LuScMn2Fe2C4 (C2)

This crystal was modelled from ScMn2C2 (Fddd; itself a constructed crystal) by replacing 50% of the Sc by Lu in an ordered pattern, then replacing 50% of the Mn by Fe in an ordered pattern.

Our DFT code relaxed the cell in r2SCAN, with our DFT code's soft PAW datasets, plane waves to 500 eV, Gaussian smearing of 0.1 eV. A copy was also relaxed with the hybrid HSE06 (our DFT code) and PBEsol (our DFT code).

Computing times, on virtual CPUs of a shared AMD EPYC server
Method | k-points | One run
r2SCAN (our DFT code) | 8×8×8 | 3.2 min on 1 CPU
r2SCAN (VASP) | 8×8×8 | not given
PBEsol (our DFT code) | 8×8×8 | 2 min on 1 CPU
r2SCAN (our DFT code, second run) | 8×8×8 | 2 min on 1 CPU
HSE06 (our DFT code) | 8×8×8 | 3.6 min on 8 CPUs
PBEsol+DMFT (w2dynamics) | 8×8×8 | not given
One run is the wall time to compute the 10-atom cell from scratch, at fixed geometry with those k-points, plus any analysis of its bands, orbitals and charges, which differs between methods. DMFT's k-points and times are for primitive cells, which can have fewer atoms, and one run covers its bands and all the iterations of its loop.

The properties listed below are for a state with no moment on Fe or Mn. The formation energy's elemental references include diamond-cubic C and antiferromagnetic fcc Mn. HSE06 tends to make a metal's bands too wide and its moments too large, so a GGA is often nearer to measurement. The density of states is a broadened average over interpolated bands, and can be 20% or more from the value at the Fermi level itself.

data_LuScMn2Fe2C4
_symmetry_space_group_name_H-M 'C2'
_symmetry_Int_Tables_number 5
_cell_length_a 6.076
_cell_length_b 8.663
_cell_length_c 5.047
_cell_angle_alpha 90
_cell_angle_beta 126.61
_cell_angle_gamma 90
loop_
_atom_site_label
_atom_site_fract_x
_atom_site_fract_y
_atom_site_fract_z
C1 0.3051 0.7501 0.1134
C2 0.1974 0.0015 0.3916
Lu1 0 0.7494 0.5
Sc1 0 0.4993 0
Mn1 0 0.3866 0.5
Fe1 0 0.8634 0
Fe2 0 0.111 0.5
Mn2 0 0.1372 0

Formation energy (eV/atom): r2SCAN gives −0.240, HSE06 gives 0.287, PBEsol gives −0.408
Volume per atom (Å³): r2SCAN gives 10.66, HSE06 gives 10.48, PBEsol gives 10.52
Density of states within 0.4 eV of E_F (states/eV per atom): r2SCAN gives 0.51, HSE06 gives 0.18, PBEsol gives 0.56

It has no band gap in r2SCAN, and the states at the Fermi level are mainly Mn d and Fe d. It has none in HSE06 either. Dynamical mean-field theory (PBEsol+DMFT in w2dynamics; U = 6.6 eV and J = 0.82 eV on Fe d; U = 6 eV and J = 0.76 eV on Mn d; no 4f states) describes the paramagnet at 600 K. Such results depend on U and J. The paramagnet is a Fermi liquid. It has a mass enhancement of 1.2 and no large unscreened d moment.

At 0 K, the machine-learned potential MACE-MPA-0 finds it unstable, with imaginary vibration at the zone centre (down to 31i cm⁻¹). Its r2SCAN energy of mixing from LuScMn4C4 and LuScFe4C4 in the F222 structure is −15 meV/atom.